Relaxed structures: Fm-3m Be2C(111) on Pnma LaYO3(110)

8 cells of Be2C(111) on 1 of LaYO3(110), with [10-1] along [001]; the film is strained by −1.5% and −4.1% in the plane and +0.6% along its normal. The learned potential PET-MAD placed the film on the substrate, for up to three pairs of terminations. DFT then relaxed up to 6 Å on each side of the interface, with the rest of the substrate held and the rest of the film rigid, and the same atoms of each slab alone.

The interface (128 Be, 64 C, 16 La, 48 O and 16 Y atoms), relaxed in r2SCAN+rVV10:
272
Lattice="5.8676 0 0 0 10.437 0 0 0 53.76" pbc="T T F"
La 0.001 0.406 6.969
O 0.98 8.805 7.292
O 3.73 0.076 7.376
O 5.114 2.582 7.655
Y 3.115 2.029 8.347
Y 0.057 7.206 8.384
O 1.216 0.8 8.897
La 2.731 9.196 9.128
O 2.197 3.803 9.235
O 4.95 5.612 9.547
O 1.75 7.033 9.609
La 0.004 3.44 9.7
O 5.052 8.65 9.717
O 4.035 1.315 10.134
Y 2.986 5.399 10.598
Y 5.862 0.146 10.764
O 1.8 9.455 11.32
O 0.74 2.078 11.672
La 0.102 7.219 11.726
O 4.045 3.841 11.893
O 1.202 5.166 12.028
La 3.013 1.761 12.215
O 3.699 6.891 12.237
O 4.741 10.002 12.553
Y 0 3.62 13.17
Y 2.934 8.839 13.17
O 1.126 7.676 13.787
O 2.17 0.339 14.109
La 2.841 5.522 14.159
O 4.741 2.061 14.34
O 1.808 3.412 14.469
O 5.104 5.134 14.701
La 5.774 10.388 14.651
O 4.06 8.234 15.023
Y 2.934 1.853 15.64
Y 0 7.071 15.64
O 1.808 5.908 16.257
La 0.093 3.754 16.629
O 0.764 9.008 16.579
O 4.06 0.294 16.81
O 1.126 1.644 16.939
La 3.027 8.621 17.12
O 3.697 3.366 17.171
O 4.741 6.466 17.493
Y 0 0.085 18.11
Y 2.934 5.303 18.11
O 1.126 4.141 18.726
O 2.17 7.24 19.049
La 2.841 1.986 19.099
O 4.741 8.963 19.28
O 1.808 10.313 19.409
O 5.104 1.599 19.64
La 5.774 6.853 19.59
O 4.06 4.698 19.963
Y 0 3.536 20.58
Y 2.934 8.754 20.58
O 1.744 2.329 21.218
La 0.094 0.184 21.6
O 0.79 5.439 21.568
O 4.166 7.219 21.698
O 1.147 8.555 21.901
O 3.674 10.297 22.038
La 3.087 5.187 22.08
O 4.696 2.948 22.388
Y 2.953 1.76 22.934
Y 0.064 6.972 23.156
O 1.217 0.582 23.766
La 2.893 8.942 24.029
O 4.663 5.381 24.063
O 2.058 6.691 24.139
La 5.739 3.243 24.512
O 2.284 3.536 24.452
O 5.083 8.54 24.48
O 4.22 1.021 24.663
Y 3.107 5.338 25.528
Y 0.061 10.244 25.544
O 2.079 9.653 26.213
La 2.86 1.766 26.338
O 0.521 1.829 26.373
O 4.39 3.821 26.364
Be 1.863 9.448 27.819
Be 0.28 1.737 27.947
Be 4.684 4.124 27.903
Be 0.287 6.842 28.226
Be 1.72 4.24 28.311
Be 3.214 6.884 28.291
Be 4.65 9.447 28.283
C 0.273 10.29 28.569
C 0.28 5.096 28.703
C 3.192 5.133 28.656
C 1.755 7.699 28.707
C 4.684 7.717 28.718
Be 3.235 1.636 28.836
C 1.768 2.522 28.814
C 4.681 2.478 28.823
C 3.234 10.352 28.788
Be 1.638 0.668 29.283
Be 4.828 0.744 29.33
Be 4.685 5.903 29.285
Be 1.74 5.98 29.344
Be 0.347 8.61 29.257
Be 0.239 3.35 29.377
Be 3.279 3.482 29.373
Be 3.156 8.618 29.359
Be 1.752 2.499 30.648
Be 1.741 7.712 30.647
Be 4.69 7.712 30.625
Be 3.222 10.339 30.644
Be 4.683 2.484 30.665
Be 0.277 5.097 30.654
Be 3.211 5.13 30.689
Be 0.281 10.292 30.701
C 1.738 0.741 31.273
C 4.698 0.739 31.288
C 0.281 3.365 31.289
C 3.219 3.38 31.289
C 1.745 5.972 31.265
C 4.681 5.97 31.258
C 0.284 8.579 31.261
C 3.214 8.576 31.264
Be 0.286 1.62 31.901
Be 3.215 1.615 31.892
Be 1.745 4.225 31.901
Be 4.685 4.227 31.905
Be 0.277 6.84 31.884
Be 3.219 6.849 31.888
Be 1.758 9.442 31.896
Be 4.676 9.438 31.894
Be 1.749 0.746 33.166
Be 4.683 0.746 33.166
Be 0.282 3.355 33.166
Be 3.216 3.355 33.166
Be 1.749 5.965 33.166
Be 4.683 5.965 33.166
Be 0.282 8.574 33.166
Be 3.216 8.574 33.166
C 0.282 1.614 33.788
C 3.216 1.614 33.788
C 1.749 4.224 33.788
C 4.683 4.224 33.788
C 0.282 6.833 33.788
C 3.216 6.833 33.788
C 1.749 9.442 33.788
C 4.683 9.442 33.788
Be 1.748 2.482 34.41
Be 4.682 2.482 34.41
Be 0.281 5.092 34.41
Be 3.215 5.092 34.41
Be 1.748 7.701 34.41
Be 4.682 7.701 34.41
Be 0.281 10.31 34.41
Be 3.215 10.31 34.41
Be 0.282 1.616 35.678
Be 3.216 1.616 35.678
Be 1.749 4.225 35.678
Be 4.683 4.225 35.678
Be 0.282 6.834 35.678
Be 3.216 6.834 35.678
Be 1.749 9.444 35.678
Be 4.683 9.444 35.678
C 1.749 2.484 36.301
C 4.683 2.484 36.301
C 0.282 5.093 36.301
C 3.216 5.093 36.301
C 1.749 7.703 36.301
C 4.683 7.703 36.301
C 0.282 10.312 36.301
C 3.216 10.312 36.301
Be 1.748 0.743 36.923
Be 4.682 0.743 36.923
Be 0.281 3.352 36.923
Be 3.215 3.352 36.923
Be 1.748 5.961 36.923
Be 4.682 5.961 36.923
Be 0.281 8.571 36.923
Be 3.215 8.571 36.923
Be 1.749 2.486 38.191
Be 4.683 2.486 38.191
Be 0.282 5.095 38.191
Be 3.216 5.095 38.191
Be 1.749 7.704 38.191
Be 4.683 7.704 38.191
Be 0.282 10.313 38.191
Be 3.216 10.313 38.191
C 1.749 0.745 38.814
C 4.683 0.745 38.814
C 0.282 3.354 38.814
C 3.216 3.354 38.814
C 1.749 5.963 38.814
C 4.683 5.963 38.814
C 0.282 8.572 38.814
C 3.216 8.572 38.814
Be 0.281 1.613 39.436
Be 3.215 1.613 39.436
Be 1.748 4.222 39.436
Be 4.682 4.222 39.436
Be 0.281 6.831 39.436
Be 3.215 6.831 39.436
Be 1.748 9.44 39.436
Be 4.682 9.44 39.436
Be 1.749 0.746 40.704
Be 4.683 0.746 40.704
Be 0.282 3.355 40.704
Be 3.216 3.355 40.704
Be 1.749 5.965 40.704
Be 4.683 5.965 40.704
Be 0.282 8.574 40.704
Be 3.216 8.574 40.704
C 0.282 1.614 41.327
C 3.216 1.614 41.327
C 1.749 4.224 41.327
C 4.683 4.224 41.327
C 0.282 6.833 41.327
C 3.216 6.833 41.327
C 1.749 9.442 41.327
C 4.683 9.442 41.327
Be 1.748 2.482 41.949
Be 4.682 2.482 41.949
Be 0.281 5.092 41.949
Be 3.215 5.092 41.949
Be 1.748 7.701 41.949
Be 4.682 7.701 41.949
Be 0.281 10.31 41.949
Be 3.215 10.31 41.949
Be 0.281 1.611 43.206
Be 3.215 1.611 43.206
Be 1.748 4.22 43.206
Be 4.682 4.22 43.206
Be 0.281 6.83 43.206
Be 3.215 6.83 43.206
Be 1.748 9.439 43.206
Be 4.682 9.439 43.206
C 1.748 2.479 43.811
C 4.682 2.479 43.811
C 0.281 5.088 43.811
C 3.215 5.088 43.811
C 1.748 7.697 43.811
C 4.682 7.697 43.811
C 0.281 10.306 43.811
C 3.215 10.306 43.811
Be 1.748 0.735 44.449
Be 4.681 0.735 44.449
Be 0.281 3.344 44.449
Be 3.214 3.344 44.449
Be 1.748 5.954 44.449
Be 4.681 5.954 44.449
Be 0.281 8.563 44.449
Be 3.214 8.563 44.449
Be 1.747 2.474 45.715
Be 4.681 2.474 45.715
Be 0.28 5.084 45.715
Be 3.214 5.084 45.715
Be 1.747 7.693 45.715
Be 4.681 7.693 45.715
Be 0.28 10.302 45.715
Be 3.214 10.302 45.715
C 1.747 0.73 46.333
C 4.681 0.73 46.333
C 0.28 3.339 46.333
C 3.214 3.339 46.333
C 1.747 5.949 46.333
C 4.681 5.949 46.333
C 0.28 8.558 46.333
C 3.214 8.558 46.333
Be 0.278 1.593 46.832
Be 3.212 1.593 46.832
Be 1.745 4.202 46.832
Be 4.679 4.202 46.832
Be 0.278 6.812 46.832
Be 3.212 6.812 46.832
Be 1.745 9.421 46.832
Be 4.679 9.421 46.832

The strained slab of Fm-3m Be2C(111) alone (128 Be and 64 C atoms), relaxed in r2SCAN+rVV10:
192
Lattice="5.8676 0 0 0 10.437 0 0 0 32" pbc="T T F"
Be 0.274 1.655 6.68
Be 3.208 1.655 6.68
Be 1.741 4.264 6.68
Be 4.675 4.264 6.68
Be 0.274 6.874 6.68
Be 3.208 6.874 6.68
Be 1.741 9.483 6.68
Be 4.675 9.483 6.68
C 1.741 2.519 7.176
C 4.675 2.519 7.176
C 0.274 5.128 7.176
C 3.208 5.128 7.176
C 1.741 7.737 7.176
C 4.675 7.737 7.176
C 0.274 10.346 7.176
C 3.208 10.346 7.176
Be 1.741 0.773 7.803
Be 4.675 0.773 7.803
Be 0.274 3.382 7.803
Be 3.208 3.382 7.803
Be 1.741 5.991 7.803
Be 4.675 5.991 7.803
Be 0.274 8.601 7.803
Be 3.208 8.6 7.803
Be 1.741 2.511 9.103
Be 4.674 2.511 9.103
Be 0.274 5.12 9.103
Be 3.208 5.12 9.103
Be 1.741 7.729 9.103
Be 4.674 7.729 9.103
Be 0.274 10.338 9.103
Be 3.208 10.338 9.103
C 1.741 0.768 9.718
C 4.674 0.768 9.718
C 0.274 3.377 9.718
C 3.208 3.377 9.718
C 1.741 5.987 9.718
C 4.674 5.987 9.718
C 0.274 8.596 9.718
C 3.208 8.596 9.718
Be 0.274 1.635 10.341
Be 3.207 1.635 10.341
Be 1.74 4.244 10.341
Be 4.674 4.244 10.341
Be 0.274 6.853 10.341
Be 3.207 6.853 10.341
Be 1.74 9.462 10.341
Be 4.674 9.462 10.341
Be 1.74 0.762 11.609
Be 4.674 0.762 11.609
Be 0.273 3.372 11.609
Be 3.207 3.372 11.609
Be 1.74 5.981 11.609
Be 4.674 5.981 11.609
Be 0.273 8.59 11.609
Be 3.207 8.59 11.609
C 0.273 1.631 12.232
C 3.207 1.631 12.232
C 1.74 4.24 12.232
C 4.674 4.24 12.232
C 0.273 6.849 12.232
C 3.207 6.849 12.232
C 1.74 9.459 12.232
C 4.674 9.459 12.232
Be 1.739 2.499 12.854
Be 4.673 2.499 12.854
Be 0.272 5.108 12.854
Be 3.206 5.108 12.854
Be 1.739 7.717 12.854
Be 4.673 7.717 12.854
Be 0.272 10.326 12.854
Be 3.206 10.326 12.854
Be 0.273 1.632 14.122
Be 3.207 1.632 14.122
Be 1.74 4.241 14.122
Be 4.674 4.241 14.122
Be 0.273 6.851 14.122
Be 3.207 6.851 14.122
Be 1.74 9.46 14.122
Be 4.674 9.46 14.122
C 1.74 2.501 14.745
C 4.674 2.501 14.745
C 0.273 5.11 14.745
C 3.207 5.11 14.745
C 1.74 7.719 14.745
C 4.674 7.719 14.745
C 0.273 10.328 14.745
C 3.207 10.328 14.745
Be 1.739 0.759 15.366
Be 4.673 0.759 15.366
Be 0.272 3.368 15.366
Be 3.206 3.368 15.366
Be 1.739 5.978 15.366
Be 4.673 5.978 15.366
Be 0.272 8.587 15.366
Be 3.206 8.587 15.366
Be 1.74 2.502 16.635
Be 4.674 2.502 16.635
Be 0.273 5.111 16.635
Be 3.207 5.111 16.635
Be 1.74 7.72 16.635
Be 4.674 7.72 16.635
Be 0.273 10.33 16.635
Be 3.207 10.33 16.635
C 1.74 0.761 17.257
C 4.674 0.761 17.257
C 0.273 3.37 17.257
C 3.207 3.37 17.257
C 1.74 5.979 17.257
C 4.674 5.979 17.257
C 0.273 8.589 17.257
C 3.207 8.589 17.257
Be 0.272 1.629 17.879
Be 3.206 1.629 17.879
Be 1.739 4.238 17.879
Be 4.673 4.238 17.879
Be 0.272 6.847 17.879
Be 3.206 6.847 17.879
Be 1.739 9.457 17.879
Be 4.673 9.457 17.879
Be 1.74 0.762 19.148
Be 4.674 0.762 19.148
Be 0.273 3.372 19.148
Be 3.207 3.372 19.148
Be 1.74 5.981 19.148
Be 4.674 5.981 19.148
Be 0.273 8.59 19.148
Be 3.207 8.59 19.148
C 0.273 1.631 19.77
C 3.207 1.631 19.77
C 1.74 4.24 19.77
C 4.674 4.24 19.77
C 0.273 6.849 19.77
C 3.207 6.849 19.77
C 1.74 9.459 19.77
C 4.674 9.459 19.77
Be 1.739 2.499 20.392
Be 4.673 2.499 20.392
Be 0.272 5.108 20.392
Be 3.206 5.108 20.392
Be 1.739 7.717 20.392
Be 4.673 7.717 20.392
Be 0.272 10.326 20.392
Be 3.206 10.326 20.392
Be 0.273 1.627 21.65
Be 3.206 1.627 21.65
Be 1.74 4.237 21.65
Be 4.673 4.237 21.65
Be 0.273 6.846 21.65
Be 3.206 6.846 21.65
Be 1.74 9.455 21.65
Be 4.673 9.455 21.65
C 1.739 2.495 22.254
C 4.673 2.495 22.254
C 0.272 5.104 22.254
C 3.206 5.104 22.254
C 1.739 7.713 22.254
C 4.673 7.713 22.254
C 0.272 10.323 22.254
C 3.206 10.323 22.254
Be 1.739 0.751 22.892
Be 4.673 0.751 22.892
Be 0.272 3.361 22.892
Be 3.206 3.361 22.892
Be 1.739 5.97 22.892
Be 4.673 5.97 22.892
Be 0.272 8.579 22.892
Be 3.206 8.579 22.892
Be 1.739 2.491 24.158
Be 4.672 2.491 24.158
Be 0.272 5.1 24.158
Be 3.205 5.1 24.158
Be 1.739 7.709 24.158
Be 4.672 7.709 24.158
Be 0.272 10.319 24.158
Be 3.205 10.319 24.158
C 1.739 0.746 24.776
C 4.672 0.746 24.776
C 0.272 3.356 24.776
C 3.205 3.356 24.776
C 1.739 5.965 24.776
C 4.672 5.965 24.776
C 0.272 8.574 24.776
C 3.205 8.574 24.776
Be 0.269 1.609 25.275
Be 3.203 1.609 25.275
Be 1.736 4.219 25.275
Be 4.67 4.219 25.275
Be 0.269 6.828 25.275
Be 3.203 6.828 25.275
Be 1.736 9.437 25.275
Be 4.67 9.437 25.275
